Relaxed structures from a DFT study of these cases:
- an O vacancy with 2 Y in place of 2 Hf beside it near the interface of amorphous HfO2 on amorphous In2O3
- an O vacancy near the interface of amorphous HfO2 on amorphous In2O3

They can include metastable forms and reference structures, such as a clean host or a free molecule. Learned potentials proposed many of the starting structures, and made any amorphous part.

A periodic cell (Hf38In52O157Y2, charge -2), relaxed in r2SCAN:
249
Lattice="11 0 0 0 11 0 0 0 26.2338" pbc="T T T"
Hf 7.727 8.119 0.223
O 5.851 9.468 0.23
Hf 5.534 5.526 0.295
O 9.541 7.149 0.273
O 10.975 4.561 0.367
O 1.053 0.852 0.546
O 3.845 6.479 0.514
In 1.782 5.683 0.626
In 9.843 0.213 0.688
O 7.737 0.816 0.737
O 2.7 3.674 0.978
O 2.787 9.705 1.093
In 5.725 0.349 1.377
In 0.729 2.909 1.387
In 4.305 8.315 1.418
O 3.778 1.285 1.58
O 6.425 7.206 1.581
O 8.662 9.321 1.655
O 9.856 2.012 1.902
In 10.729 8.33 1.888
In 7.9 2.96 2.035
O 5.587 4.623 2.059
O 1.533 7.285 2.056
In 2.101 0.181 2.434
O 6.106 2.033 2.603
In 4.194 3.101 2.661
O 0.98 4.781 2.839
O 8.257 4.893 2.806
O 0.165 10.218 2.979
O 5.571 10.181 3.189
O 1.317 1.982 3.267
In 7.472 9.283 3.331
In 6.475 5.995 3.414
O 4.265 7.515 3.389
In 10.114 5.376 3.558
In 2.36 6.492 3.772
O 10.116 7.505 3.766
In 10.22 1.546 3.949
O 8.206 2.218 4.116
O 3.501 4.561 4.112
O 7.197 7.63 4.434
O 2.621 10.624 4.477
In 6.302 1.042 4.571
O 4.313 2.053 4.617
In 1.604 3.636 4.596
O 10.464 3.513 4.838
In 4.185 9.111 4.804
O 7.905 10.606 4.854
In 0.718 9.619 4.963
O 2.195 8.115 5.227
O 6.377 5.068 5.38
O 1.324 5.63 5.517
In 8.223 3.661 5.646
O 9.171 5.539 5.574
In 8.957 7.568 5.638
O 10.676 0.528 5.675
In 4.755 3.77 5.797
In 3.162 0.913 6.131
O 5.044 10.732 6.123
O 6.623 2.445 6.25
O 1.81 2.637 6.428
O 10.331 8.966 6.46
O 4.552 7.969 6.591
In 8.938 10.602 6.645
In 10.773 4.928 6.829
In 2.594 6.811 6.945
In 5.955 6.412 7.104
O 7.518 7.979 7.119
O 4.115 5.251 7.207
In 0.284 1.666 7.513
O 4.173 2.384 7.45
O 9.608 3.204 7.496
O 1.846 10.998 7.64
In 5.639 9.434 7.827
In 5.974 1.468 7.949
O 7.35 10.835 8.045
O 1.467 5.07 8.123
O 9.933 6.38 8.146
O 10.066 0.199 8.384
In 2.892 3.666 8.47
O 1.613 7.774 8.497
In 0.4 9.444 8.531
O 7.257 5.21 8.573
In 8.214 7.259 8.988
O 5.843 7.731 9.035
O 4.641 0.048 9.058
O 1.422 2.256 9.365
In 8.757 3.696 9.427
In 0.502 6.232 9.531
O 9.578 8.885 9.608
In 2.635 0.489 9.665
O 6.588 2.462 9.678
In 8.594 10.899 9.953
O 4.027 4.229 10.091
In 6.034 4.54 10.15
O 10.417 4.58 10.335
O 1.339 10.064 10.417
O 9.299 1.94 10.641
O 6.659 10.155 10.79
In 5.536 0.937 10.922
O 7.861 7.347 11.053
In 5.655 8.14 11.057
In 0.328 2.823 11.156
O 3.517 7.508 11.3
O 3.575 1.411 11.401
O 7.737 4.376 11.439
O 0.451 7.138 11.379
O 5.605 6.002 11.641
In 3.537 5.465 11.709
In 9.635 8.286 11.71
O 1.706 4.49 11.789
In 1.933 8.691 11.86
O 9.065 10.329 11.968
In 8.27 2.679 12.504
O 6.698 1.295 12.569
In 10.997 5.49 12.737
O 0.876 1.46 12.785
In 7.409 6.101 12.769
O 10.209 3.602 12.987
O 6.173 8.614 13.033
In 2.985 2.463 13.126
O 0.198 8.975 13.218
In 7.274 10.362 13.184
O 9.324 6.844 13.328
O 3.214 9.316 13.376
In 10.432 10.901 13.41
O 4.177 4.288 13.469
O 9.195 1.498 14.056
O 7.203 3.466 14.342
O 1.639 3.6 14.315
O 3.76 1.122 14.627
O 6.253 6.108 14.6
O 0.616 6.357 14.556
Y 4.751 8.221 14.643
O 8.93 9.476 14.586
Hf 0.09 2.515 14.657
In 2.326 10.503 14.761
Hf 5.451 4.18 15.044
Hf 10.482 8.002 15.029
O 6.903 0.307 15.188
O 0.521 0.455 15.209
Y 2.324 5.363 15.475
O 1.276 8.776 15.612
Hf 7.991 2.097 15.718
O 9.698 3.535 15.735
O 6.596 8.526 15.784
O 3.689 3.705 16.09
O 3.476 7.115 16.123
O 3.883 9.797 16.131
Hf 4.964 0.609 16.247
O 9.104 6.395 16.195
O 5.993 2.498 16.439
Hf 8.116 9.928 16.48
O 9.199 0.718 16.631
Hf 7.168 6.795 16.554
O 0.921 2.372 16.689
O 5.815 5.219 16.831
O 10.025 9.096 16.863
Hf 2.393 8.454 17.239
Hf 9.417 4.663 17.34
Hf 0.142 0.708 17.454
O 1.729 4.939 17.459
O 6.298 10.655 17.527
O 8.132 3.127 17.606
O 3.692 1.095 17.708
Hf 2.626 3.045 17.704
O 7.851 8.252 17.881
O 1.524 10.297 17.877
O 0.78 7.405 18.081
Hf 6.343 3.865 18.162
O 7.716 5.533 18.345
O 4.471 3.355 18.642
Hf 10.045 8.521 18.846
O 8.569 10.283 18.822
O 10.621 4.405 18.852
O 1.518 1.555 19.03
O 10.1 1.519 19.063
O 3.216 8.929 19.132
Hf 6.636 9.595 19.143
Hf 2.95 0.036 19.378
Hf 1.28 5.753 19.351
O 5.855 7.756 19.372
O 3.226 6.157 19.614
O 2.17 3.799 19.695
O 9.126 7.131 19.936
O 4.984 10.59 19.962
Hf 0.269 2.866 20.158
O 6.177 4.419 20.186
Hf 7.19 6.364 20.26
O 10.576 9.857 20.258
Hf 8.981 0.529 20.428
Hf 4.057 7.614 20.508
O 7.229 1.744 20.575
Hf 4.115 3.587 20.581
O 0.545 7.386 20.599
O 3.707 1.614 20.818
O 7.243 10.19 21.057
O 0.339 4.86 21.21
O 1.991 10.657 21.237
O 8.478 5.075 21.325
O 9.608 2.427 21.362
Hf 5.659 0.699 21.548
O 5.515 6.629 21.547
Hf 0.897 9.024 21.743
Hf 7.488 3.424 21.845
Hf 9.963 6.461 21.841
O 1.122 2.399 22.012
O 3.241 4.684 22.012
O 7.836 7.55 21.993
O 2.823 7.986 22.061
O 5.412 2.771 22.19
O 9.369 0.06 22.378
O 10.052 8.466 22.638
O 4.294 10.859 22.74
Hf 2.52 1.002 22.822
Hf 8.084 9.505 22.889
Hf 1.362 4.389 23.035
O 6.5 4.729 23.206
O 0.691 6.415 23.202
Hf 10.268 1.721 23.303
Hf 6.545 6.752 23.399
O 6.822 0.256 23.506
O 8.252 2.709 23.523
Hf 4.484 4.35 23.638
O 6.189 8.777 23.641
O 0.857 0.528 23.832
O 3.018 2.778 23.813
O 1.192 8.979 23.826
O 9.235 6.237 23.887
O 10.783 3.599 24
O 4.63 6.378 24.048
Hf 2.66 7.256 24.041
O 2.536 5.183 24.509
Hf 5.062 10.254 24.552
Hf 10.496 7.832 24.694
O 8.598 8.963 24.792
O 3.175 0.4 24.86
O 3.544 8.88 24.92
O 9.404 1.052 25.034
Hf 7.471 1.702 25.115
In 9.392 4.691 25.295
O 6.963 6.493 25.425
O 4.986 3.859 25.534
Hf 1.788 10.084 25.537
O 5.506 1.108 25.558
O 1.282 7.309 25.603
In 3.545 2.224 25.875
O 7.861 3.523 26.145
O 10.892 9.481 26.217

A periodic cell (Hf38In52O157Y2), relaxed in r2SCAN:
249
Lattice="11 0 0 0 11 0 0 0 26.2338" pbc="T T T"
O 10.896 9.492 0.012
Hf 7.729 8.13 0.219
Hf 5.547 5.508 0.305
O 9.536 7.167 0.298
O 5.842 9.475 0.269
O 10.961 4.572 0.401
O 3.857 6.462 0.539
O 1.061 0.852 0.562
In 1.785 5.684 0.599
In 9.836 0.22 0.665
O 7.731 0.859 0.761
O 2.705 3.677 0.993
O 2.782 9.696 1.118
In 5.72 0.355 1.388
In 0.741 2.908 1.39
In 4.3 8.307 1.401
O 3.776 1.284 1.592
O 6.465 7.208 1.626
O 8.658 9.348 1.668
O 9.885 1.998 1.898
In 10.72 8.334 1.891
In 7.911 2.89 2.031
O 5.576 4.622 2.081
O 1.509 7.266 2.07
In 2.107 0.174 2.442
O 6.091 2.032 2.637
In 4.183 3.094 2.673
O 0.988 4.77 2.867
O 8.233 4.758 3
O 0.174 10.213 3.029
O 5.584 10.19 3.228
O 1.344 1.975 3.282
In 7.456 9.221 3.319
In 6.467 5.975 3.429
O 4.248 7.522 3.387
In 10.129 5.366 3.573
In 2.354 6.472 3.773
O 10.06 7.487 3.754
In 10.264 1.486 3.926
O 8.231 2.06 4.099
O 3.491 4.548 4.136
O 7.167 7.603 4.471
O 2.635 10.599 4.496
In 6.305 0.988 4.567
O 4.303 2.034 4.63
In 1.583 3.628 4.622
O 10.436 3.471 4.807
In 4.193 9.093 4.815
O 7.873 10.49 4.898
In 0.741 9.602 4.993
O 2.198 8.085 5.247
O 6.371 5.06 5.394
In 8.238 3.638 5.499
O 1.288 5.614 5.53
O 9.184 5.519 5.611
In 8.942 7.546 5.642
O 10.693 0.498 5.678
In 4.763 3.755 5.79
In 3.163 0.899 6.134
O 5.051 10.732 6.147
O 6.644 2.44 6.204
O 1.802 2.609 6.438
O 10.332 8.933 6.454
O 4.565 7.968 6.591
In 8.958 10.585 6.633
In 10.747 4.917 6.891
In 2.581 6.78 6.961
In 5.955 6.401 7.111
O 4.121 5.242 7.204
O 7.535 7.931 7.155
O 4.183 2.382 7.432
In 0.286 1.627 7.517
O 9.608 3.143 7.452
O 1.847 10.96 7.627
In 5.663 9.411 7.849
In 5.974 1.437 7.885
O 7.356 10.827 7.998
O 1.49 5.037 8.113
O 10.012 6.415 8.185
O 10.075 0.154 8.373
In 2.896 3.631 8.469
O 1.634 7.723 8.538
O 7.25 5.186 8.556
In 0.379 9.361 8.555
O 4.63 0.048 9.016
In 8.257 7.191 9.004
O 5.797 7.691 9.025
O 1.435 2.22 9.357
In 8.684 3.561 9.363
O 6.611 2.442 9.603
In 0.574 6.113 9.621
O 9.545 8.878 9.615
In 2.624 0.445 9.659
In 8.591 10.858 9.944
O 4.028 4.17 10.094
In 6.023 4.526 10.131
O 10.35 4.462 10.169
O 1.334 10.028 10.408
O 9.276 1.871 10.624
O 6.656 10.114 10.652
In 5.553 0.883 10.877
O 7.838 7.308 11.048
In 5.656 8.111 11.047
In 0.305 2.845 11.122
O 3.503 7.482 11.335
O 3.595 1.355 11.371
O 7.714 4.327 11.402
O 0.366 7.167 11.372
O 1.593 4.706 11.544
O 5.599 5.981 11.617
In 3.538 5.43 11.709
In 9.581 8.284 11.735
In 1.904 8.658 11.876
O 9.03 10.321 11.979
O 6.697 1.255 12.525
In 8.263 2.653 12.482
O 0.889 1.487 12.727
In 10.99 5.525 12.785
In 7.402 6.026 12.758
O 10.2 3.627 12.926
O 6.122 8.687 12.992
In 3.023 2.369 13.133
O 0.177 8.977 13.222
O 9.284 6.829 13.336
In 7.283 10.365 13.252
O 4.214 4.177 13.373
O 3.183 9.312 13.375
In 10.44 10.911 13.385
O 9.221 1.521 14.035
O 1.639 3.667 14.161
O 7.211 3.472 14.308
O 3.768 1.088 14.628
Hf 0.111 2.549 14.613
O 6.2 6.109 14.55
O 0.603 6.379 14.577
Y 4.741 8.224 14.624
O 8.935 9.5 14.595
In 2.32 10.483 14.785
Hf 5.441 4.167 15.014
Hf 10.462 8.026 15.055
O 6.918 0.336 15.192
O 0.532 0.489 15.163
Y 2.303 5.373 15.495
O 1.256 8.791 15.629
Hf 8.009 2.122 15.709
O 9.723 3.563 15.71
O 6.61 8.543 15.733
O 3.671 3.71 16.041
O 3.455 7.124 16.11
O 3.888 9.796 16.14
O 9.096 6.417 16.183
Hf 4.972 0.609 16.264
O 5.998 2.515 16.418
Hf 7.162 6.817 16.537
Hf 8.114 9.946 16.5
O 9.212 0.735 16.622
O 0.956 2.404 16.626
O 5.823 5.224 16.794
O 10.006 9.088 16.876
Hf 2.393 8.464 17.25
Hf 9.421 4.686 17.329
Hf 0.157 0.754 17.436
O 1.737 4.951 17.471
O 6.301 10.664 17.527
O 8.14 3.149 17.581
O 3.703 1.115 17.71
Hf 2.633 3.06 17.707
O 7.804 8.264 17.87
O 1.516 10.322 17.865
Hf 6.348 3.889 18.146
O 0.782 7.416 18.087
O 7.712 5.552 18.335
O 4.468 3.399 18.626
O 10.619 4.42 18.846
O 8.566 10.285 18.824
Hf 10.06 8.537 18.868
O 1.519 1.592 18.995
O 10.106 1.529 19.059
O 3.203 8.948 19.139
Hf 6.63 9.605 19.155
Hf 2.946 0.055 19.38
Hf 1.278 5.768 19.363
O 5.844 7.774 19.393
O 3.223 6.17 19.625
O 2.168 3.814 19.703
O 9.115 7.155 19.939
O 4.977 10.609 19.959
Hf 0.263 2.886 20.159
O 6.181 4.434 20.178
Hf 7.184 6.377 20.259
O 10.575 9.88 20.273
Hf 8.98 0.542 20.427
Hf 4.05 7.63 20.518
O 7.228 1.759 20.581
Hf 4.114 3.616 20.574
O 0.532 7.41 20.601
O 3.709 1.638 20.808
O 7.236 10.204 21.066
O 0.331 4.878 21.214
O 1.988 10.681 21.236
O 8.472 5.095 21.333
O 9.604 2.442 21.363
Hf 5.651 0.722 21.541
O 5.507 6.635 21.555
Hf 7.485 3.442 21.848
Hf 9.955 6.481 21.848
Hf 0.893 9.047 21.752
O 1.116 2.413 22.015
O 3.236 4.696 22.024
O 7.83 7.564 22.007
O 2.816 8.009 22.069
O 5.407 2.794 22.19
O 9.363 0.077 22.381
O 10.048 8.481 22.649
O 4.294 10.88 22.749
Hf 2.513 1.019 22.827
Hf 8.082 9.52 22.896
Hf 1.359 4.404 23.038
O 6.499 4.74 23.224
O 0.692 6.432 23.208
Hf 10.267 1.733 23.3
Hf 6.529 6.765 23.4
O 6.821 0.278 23.523
O 8.255 2.743 23.538
Hf 4.482 4.358 23.641
O 6.196 8.792 23.67
O 0.853 0.542 23.839
O 3.017 2.788 23.824
O 1.188 8.994 23.838
O 9.242 6.248 23.909
O 10.793 3.603 24.018
Hf 2.656 7.269 24.04
O 4.616 6.386 24.051
O 2.522 5.194 24.531
Hf 5.058 10.271 24.553
Hf 10.494 7.84 24.7
O 8.611 8.987 24.808
O 3.171 0.406 24.873
O 3.547 8.884 24.941
O 9.389 1.066 25.034
Hf 7.461 1.72 25.107
In 9.397 4.678 25.289
O 6.943 6.518 25.439
O 4.985 3.859 25.543
Hf 1.791 10.085 25.547
O 5.504 1.112 25.577
O 1.284 7.332 25.616
In 3.543 2.227 25.879
O 7.853 3.548 26.175

A periodic cell (Hf38In52O157Y2), relaxed in r2SCAN:
249
Lattice="11 0 0 0 11 0 0 0 26.2338" pbc="T T T"
O 10.905 9.492 0.004
Hf 7.731 8.132 0.2
Hf 5.572 5.494 0.288
O 9.541 7.169 0.296
O 5.849 9.478 0.264
O 10.969 4.58 0.382
O 3.88 6.454 0.51
O 1.062 0.848 0.559
In 1.798 5.688 0.579
In 9.838 0.219 0.661
O 7.728 0.875 0.761
O 2.706 3.684 0.979
O 2.794 9.694 1.114
In 5.715 0.355 1.384
In 0.743 2.913 1.379
In 4.308 8.297 1.381
O 3.773 1.289 1.58
O 6.482 7.194 1.609
O 8.664 9.362 1.65
O 9.89 2.005 1.887
In 10.729 8.333 1.881
In 7.905 2.875 2.024
O 5.573 4.62 2.071
O 1.521 7.261 2.061
In 2.109 0.174 2.435
O 6.08 2.031 2.638
In 4.178 3.092 2.668
O 0.97 4.763 2.858
O 0.18 10.208 3.023
O 8.194 4.71 3.098
O 5.59 10.182 3.22
O 1.345 1.976 3.274
In 7.477 9.228 3.308
In 6.397 6.007 3.429
O 4.275 7.495 3.374
In 10.12 5.376 3.568
O 10.042 7.49 3.733
In 2.355 6.461 3.761
In 10.269 1.484 3.919
O 8.231 2.013 4.074
O 3.481 4.549 4.126
O 7.164 7.614 4.459
O 2.644 10.594 4.488
In 6.298 0.977 4.565
O 4.295 2.036 4.625
In 1.569 3.627 4.616
O 10.416 3.471 4.803
In 4.204 9.087 4.799
O 7.862 10.473 4.913
In 0.747 9.602 4.99
O 2.205 8.078 5.219
In 8.187 3.682 5.371
O 6.331 5.088 5.388
O 1.27 5.614 5.516
O 9.174 5.529 5.607
In 8.929 7.553 5.641
O 10.702 0.497 5.673
In 4.747 3.758 5.788
In 3.164 0.9 6.129
O 5.056 10.739 6.138
O 6.645 2.463 6.174
O 1.807 2.606 6.425
O 10.331 8.931 6.441
O 4.559 7.974 6.582
In 8.966 10.593 6.631
In 10.725 4.901 6.878
In 2.568 6.777 6.94
In 5.938 6.406 7.125
O 4.104 5.245 7.204
O 7.519 7.938 7.154
O 4.186 2.389 7.43
In 0.29 1.634 7.517
O 9.646 3.135 7.489
O 1.854 10.961 7.623
In 5.663 9.42 7.84
In 5.988 1.457 7.867
O 7.36 10.839 8
O 1.475 5.028 8.099
O 9.99 6.406 8.172
O 10.084 0.151 8.371
In 2.898 3.639 8.474
O 1.623 7.727 8.507
O 7.237 5.198 8.559
In 0.379 9.369 8.559
O 4.644 0.059 9.005
In 8.244 7.198 9.003
O 5.782 7.709 9.03
O 1.445 2.217 9.353
In 8.697 3.585 9.363
O 6.618 2.449 9.594
In 0.566 6.131 9.587
O 9.534 8.883 9.605
In 2.634 0.437 9.653
In 8.588 10.868 9.936
O 4.03 4.164 10.103
In 6.021 4.528 10.136
O 10.34 4.505 10.217
O 1.35 10.017 10.407
O 9.283 1.881 10.615
O 6.655 10.12 10.688
In 5.56 0.901 10.863
O 7.814 7.318 11.046
In 0.313 2.843 11.106
In 5.636 8.11 11.06
O 0.355 7.184 11.335
O 3.49 7.465 11.317
O 3.599 1.339 11.369
O 7.716 4.334 11.394
O 1.604 4.682 11.534
O 5.588 5.974 11.632
In 3.533 5.416 11.731
In 9.567 8.288 11.723
In 1.904 8.643 11.889
O 9.026 10.326 11.967
O 6.692 1.272 12.523
In 8.264 2.662 12.477
O 0.904 1.483 12.715
In 10.955 5.519 12.699
In 7.388 6.02 12.764
O 10.219 3.606 12.905
O 6.092 8.679 13.019
In 3.028 2.361 13.12
O 0.171 8.999 13.206
In 7.262 10.362 13.216
O 9.267 6.825 13.313
O 4.236 4.136 13.381
O 3.183 9.27 13.404
In 10.437 10.924 13.366
O 9.221 1.525 14.02
O 1.659 3.668 14.175
O 7.198 3.525 14.299
O 0.649 6.471 14.396
Hf 0.14 2.532 14.59
O 6.192 6.113 14.567
O 8.92 9.492 14.582
O 3.743 1.107 14.659
Y 4.738 8.162 14.672
In 2.325 10.452 14.807
Hf 5.418 4.197 15.042
Hf 10.468 8.045 15.024
O 6.91 0.341 15.173
O 0.538 0.475 15.156
O 9.768 3.579 15.63
Y 2.105 5.396 15.561
Hf 8.031 2.182 15.69
O 1.257 8.761 15.654
O 6.609 8.519 15.784
O 3.92 9.78 16.137
Hf 5.023 0.574 16.215
O 3.582 3.848 16.151
O 9.184 6.489 16.162
O 3.384 7.073 16.166
O 5.994 2.532 16.396
Hf 8.114 9.973 16.483
O 9.2 0.765 16.601
Hf 7.23 6.8 16.558
O 0.976 2.383 16.65
O 5.855 5.236 16.817
O 10.036 9.218 16.87
Hf 9.701 4.744 17.249
O 0.814 5.18 17.25
Hf 2.382 8.462 17.302
Hf 0.145 0.712 17.422
O 8.228 3.218 17.497
O 6.308 10.659 17.518
O 3.731 1.097 17.695
Hf 2.732 2.865 17.698
O 1.587 10.348 17.829
O 7.869 8.279 17.891
Hf 6.457 3.897 18.135
O 0.748 7.579 18.201
O 7.778 5.591 18.318
O 4.55 3.35 18.616
Hf 9.982 8.591 18.837
O 8.539 10.327 18.83
O 1.537 1.538 19.024
O 10.125 1.496 19.055
O 10.42 4.369 19.071
O 3.24 8.964 19.172
Hf 6.615 9.619 19.162
Hf 1.107 5.791 19.34
Hf 2.951 0.03 19.416
O 3.082 6.223 19.442
O 5.842 7.781 19.383
O 2.136 3.872 19.467
O 9.166 7.144 19.948
O 5.001 10.673 19.936
Hf 0.273 2.868 20.139
O 6.229 4.434 20.155
Hf 7.228 6.38 20.215
O 10.57 9.872 20.27
Hf 8.982 0.556 20.437
Hf 4.156 3.606 20.537
Hf 4.018 7.539 20.472
O 7.244 1.775 20.578
O 0.56 7.36 20.69
O 3.691 1.659 20.804
O 7.231 10.22 21.072
O 0.38 4.874 21.244
O 2.001 10.669 21.245
O 9.618 2.434 21.369
O 8.471 5.118 21.36
Hf 5.67 0.737 21.541
O 5.508 6.585 21.508
Hf 0.889 9.037 21.746
Hf 7.503 3.457 21.844
Hf 9.966 6.477 21.872
O 1.136 2.417 22.008
O 3.235 4.689 21.951
O 7.824 7.594 21.979
O 2.836 7.986 22.046
O 5.417 2.814 22.151
O 9.369 0.075 22.388
O 10.052 8.479 22.658
O 4.305 10.898 22.74
Hf 2.517 1.024 22.824
Hf 8.09 9.52 22.896
Hf 1.368 4.395 23.032
O 6.501 4.737 23.23
Hf 10.274 1.732 23.3
O 0.673 6.421 23.262
Hf 6.531 6.765 23.358
O 6.827 0.294 23.522
O 8.263 2.759 23.543
Hf 4.479 4.378 23.608
O 6.206 8.797 23.666
O 0.858 0.546 23.839
O 3.027 2.8 23.805
O 1.205 8.996 23.824
O 9.222 6.258 23.912
O 10.802 3.6 24.014
O 4.616 6.406 23.995
Hf 2.668 7.279 24.024
O 2.552 5.203 24.502
Hf 5.067 10.276 24.543
Hf 10.508 7.836 24.702
O 8.624 8.999 24.807
O 3.175 0.413 24.867
O 3.56 8.892 24.932
O 9.387 1.076 25.037
Hf 7.462 1.731 25.104
In 9.399 4.674 25.273
O 6.932 6.537 25.411
O 4.99 3.864 25.508
Hf 1.8 10.083 25.542
O 5.507 1.117 25.574
O 1.311 7.355 25.62
In 3.554 2.238 25.865
O 7.842 3.573 26.181

A periodic cell (Hf38In52O157Y2), relaxed in HSE06:
249
Lattice="11 0 0 0 11 0 0 0 26.2338" pbc="T T T"
O 10.887 9.498 0.034
Hf 5.496 5.561 0.302
O 9.522 7.189 0.332
Hf 7.72 8.126 0.25
O 5.803 9.486 0.294
O 10.961 4.532 0.391
O 3.798 6.493 0.549
O 1.043 0.866 0.572
In 9.827 0.222 0.67
In 1.743 5.672 0.66
O 7.736 0.837 0.754
O 2.693 3.674 0.997
O 2.747 9.73 1.123
In 5.721 0.376 1.395
In 0.736 2.893 1.395
In 4.246 8.336 1.392
O 3.779 1.307 1.607
O 6.423 7.199 1.616
O 8.634 9.343 1.704
O 9.878 1.974 1.926
In 10.706 8.346 1.918
In 7.93 2.901 2.02
O 5.562 4.657 2.076
O 1.474 7.261 2.092
In 2.095 0.194 2.455
O 6.114 2.058 2.622
In 4.2 3.123 2.665
O 0.976 4.767 2.858
O 8.279 4.795 2.893
O 0.197 10.191 3.045
O 1.324 1.985 3.29
In 7.435 9.275 3.348
O 5.596 10.26 3.252
In 6.559 5.959 3.396
O 4.176 7.637 3.378
In 10.135 5.361 3.574
In 2.349 6.521 3.791
O 10.072 7.462 3.763
In 10.253 1.546 3.96
O 8.233 2.151 4.125
O 3.482 4.577 4.122
O 7.199 7.612 4.431
O 2.623 10.64 4.517
In 6.307 1.044 4.566
O 4.318 2.087 4.625
In 1.6 3.65 4.61
O 10.465 3.506 4.837
In 4.171 9.147 4.833
O 7.876 10.56 4.891
In 0.74 9.634 5.007
O 2.183 8.118 5.279
O 6.38 5.085 5.378
O 1.309 5.632 5.53
In 8.241 3.649 5.584
O 9.182 5.517 5.607
In 8.953 7.542 5.623
O 10.673 0.52 5.682
In 4.763 3.806 5.776
In 3.167 0.943 6.135
O 6.632 2.468 6.217
O 5.033 10.78 6.155
O 1.788 2.616 6.426
O 10.312 8.953 6.432
O 4.58 8.026 6.588
In 8.953 10.593 6.629
In 10.764 4.922 6.871
In 2.582 6.807 6.962
In 5.951 6.443 7.094
O 7.556 7.902 7.141
O 4.127 5.298 7.173
O 4.182 2.436 7.415
In 0.292 1.624 7.52
O 9.613 3.161 7.463
O 1.845 10.989 7.635
In 5.958 1.458 7.878
In 5.652 9.456 7.871
O 7.347 10.85 7.958
O 1.489 5.042 8.11
O 10.012 6.388 8.182
O 10.073 0.153 8.37
In 2.885 3.64 8.465
O 1.609 7.725 8.524
O 7.255 5.187 8.561
In 0.389 9.379 8.566
O 4.613 0.086 9.001
In 8.271 7.187 8.985
O 5.787 7.716 9.001
O 1.438 2.229 9.361
In 8.695 3.565 9.376
O 6.602 2.438 9.597
In 0.559 6.113 9.608
O 9.562 8.875 9.612
In 2.625 0.465 9.67
In 8.593 10.849 9.942
O 4.032 4.199 10.058
In 6.028 4.51 10.11
O 10.355 4.46 10.179
O 1.38 10.012 10.397
O 6.657 10.112 10.535
O 9.279 1.87 10.62
In 5.568 0.862 10.87
O 7.85 7.305 11.026
In 5.673 8.093 11.018
In 0.308 2.855 11.131
O 3.62 1.354 11.372
O 7.706 4.294 11.402
O 0.371 7.156 11.361
O 3.514 7.461 11.404
O 1.602 4.699 11.557
O 5.616 5.97 11.577
In 3.551 5.41 11.698
In 9.59 8.274 11.726
In 1.906 8.645 11.875
O 9.024 10.297 11.982
O 6.738 1.205 12.495
In 8.271 2.629 12.484
O 0.882 1.487 12.718
In 7.417 5.996 12.714
In 0.006 5.524 12.783
O 10.204 3.632 12.93
O 6.062 8.768 12.924
In 3.028 2.351 13.136
O 0.179 8.969 13.212
O 4.228 4.14 13.337
O 9.284 6.813 13.306
In 7.305 10.348 13.29
O 3.15 9.321 13.38
In 10.44 10.895 13.392
O 9.235 1.51 14.036
O 1.655 3.656 14.162
O 7.215 3.426 14.306
O 6.197 6.082 14.487
O 3.766 1.076 14.628
Hf 0.117 2.548 14.602
O 0.605 6.365 14.579
Y 4.727 8.238 14.566
O 8.973 9.506 14.603
In 2.315 10.482 14.793
Hf 5.447 4.143 14.982
Hf 10.459 8.008 15.06
O 6.927 0.324 15.193
O 0.543 0.493 15.156
Y 2.307 5.366 15.497
O 6.641 8.536 15.587
Hf 8.021 2.094 15.718
O 9.721 3.526 15.729
O 1.229 8.808 15.656
O 3.681 3.714 16.026
O 3.45 7.135 16.064
O 3.887 9.788 16.133
O 9.07 6.373 16.157
Hf 4.976 0.608 16.266
O 5.998 2.503 16.406
Hf 7.14 6.81 16.463
Hf 8.097 9.901 16.507
O 9.221 0.689 16.635
O 0.97 2.406 16.619
O 5.83 5.214 16.747
O 9.927 8.929 16.917
Hf 2.42 8.473 17.239
Hf 9.396 4.677 17.328
Hf 0.163 0.774 17.44
O 1.775 4.947 17.473
O 6.316 10.685 17.524
O 8.122 3.138 17.583
O 3.683 1.093 17.698
Hf 2.645 3.053 17.699
O 7.562 8.258 17.807
O 1.457 10.29 17.914
Hf 6.339 3.896 18.125
O 0.846 7.402 18.096
O 7.692 5.552 18.322
O 4.475 3.378 18.624
O 10.63 4.421 18.82
O 8.592 10.194 18.847
Hf 10.19 8.538 18.942
O 1.523 1.593 18.989
O 10.108 1.517 19.059
O 3.227 8.946 19.137
Hf 6.622 9.606 19.155
Hf 2.944 0.051 19.397
Hf 1.299 5.754 19.351
O 5.832 7.81 19.517
O 3.232 6.167 19.648
O 2.175 3.807 19.693
O 9.097 7.203 19.915
O 4.98 10.64 19.954
Hf 0.264 2.887 20.151
O 6.183 4.434 20.162
Hf 7.18 6.383 20.26
O 10.603 9.916 20.337
Hf 8.989 0.516 20.435
O 7.242 1.755 20.605
Hf 4.123 3.616 20.572
O 0.505 7.453 20.581
Hf 4.04 7.624 20.56
O 3.703 1.638 20.821
O 7.236 10.21 21.072
O 0.332 4.889 21.188
O 8.472 5.106 21.327
O 2.013 10.664 21.256
O 9.627 2.418 21.358
Hf 5.66 0.725 21.542
O 5.488 6.592 21.587
Hf 0.902 9.052 21.808
Hf 7.479 3.45 21.852
Hf 9.947 6.498 21.854
O 1.127 2.421 22.008
O 3.239 4.679 22.018
O 7.828 7.549 22.025
O 2.8 8.011 22.106
O 5.413 2.801 22.174
O 9.343 0.074 22.395
O 10.038 8.477 22.672
Hf 2.534 1.038 22.822
O 4.304 10.898 22.763
Hf 8.065 9.519 22.912
Hf 1.358 4.415 23.015
O 6.499 4.736 23.237
O 0.703 6.442 23.167
Hf 10.272 1.726 23.292
Hf 6.51 6.764 23.412
O 6.819 0.262 23.542
O 8.258 2.72 23.523
Hf 4.472 4.364 23.648
O 6.173 8.792 23.665
O 0.868 0.53 23.817
O 3.037 2.788 23.831
O 9.275 6.229 23.932
O 1.164 8.978 23.89
O 10.797 3.597 23.993
O 4.613 6.384 24.103
Hf 2.63 7.261 24.084
O 2.523 5.187 24.497
Hf 5.046 10.273 24.568
Hf 10.471 7.837 24.73
O 8.584 8.97 24.822
O 3.174 0.429 24.884
O 9.407 1.063 25.036
O 3.514 8.903 24.963
Hf 7.476 1.703 25.107
In 9.416 4.638 25.274
O 6.932 6.526 25.447
O 5.51 1.117 25.586
O 4.98 3.88 25.554
O 1.236 7.256 25.623
Hf 1.773 10.133 25.552
In 3.564 2.245 25.889
O 7.898 3.508 26.162
